Relaxed surfaces of ThCu2Si2 (I4/mmm)

Miller indices refer to the conventional cell with roughly a = 4.1 Å, c = 9.9 Å. A slab's termination, or an adsorbate's site, needn't be the most stable one. Unless it was free, the lattice is the bulk crystal's, which may come from another functional.

A (103) slab with N added as an adsorbate (Cu12NSi12Th6), relaxed in RPBE with the first 16 atoms held:
31
Lattice="2.0757 7.9587 0 -8.3026 0 0 0 0 22.0832" pbc="T T F"
Cu -6.227 1.467 6.882
Cu -2.076 1.467 6.882
Si -4.151 6.987 6.924
Si 0 6.987 6.924
Si -4.151 2.532 7.339
Si 0 2.532 7.339
Th -6.228 4.802 7.299
Th -2.076 4.802 7.299
Cu -4.152 0.048 7.621
Cu 0 0.048 7.621
Cu -4.151 6.204 9.261
Cu 0 6.204 9.261
Si -4.152 3.755 9.481
Si 0 3.755 9.481
Th -6.227 1.463 9.792
Th -2.076 1.463 9.792
Si -6.226 7.113 10.135
Si -2.077 7.102 10.127
Cu -2.081 4.652 10.341
Cu -6.224 4.691 10.392
Cu -4.169 3.018 11.856
Cu 0.013 2.958 11.88
Si -4.158 0.579 12.119
Si 0.012 0.455 12.238
Th -0.146 6.143 12.492
Th -3.999 6.156 12.503
Cu -6.233 1.589 12.717
Si -2.074 3.814 12.69
Cu -2.063 1.461 12.774
Si -6.231 4.001 12.755
N -2.073 5.388 13.51
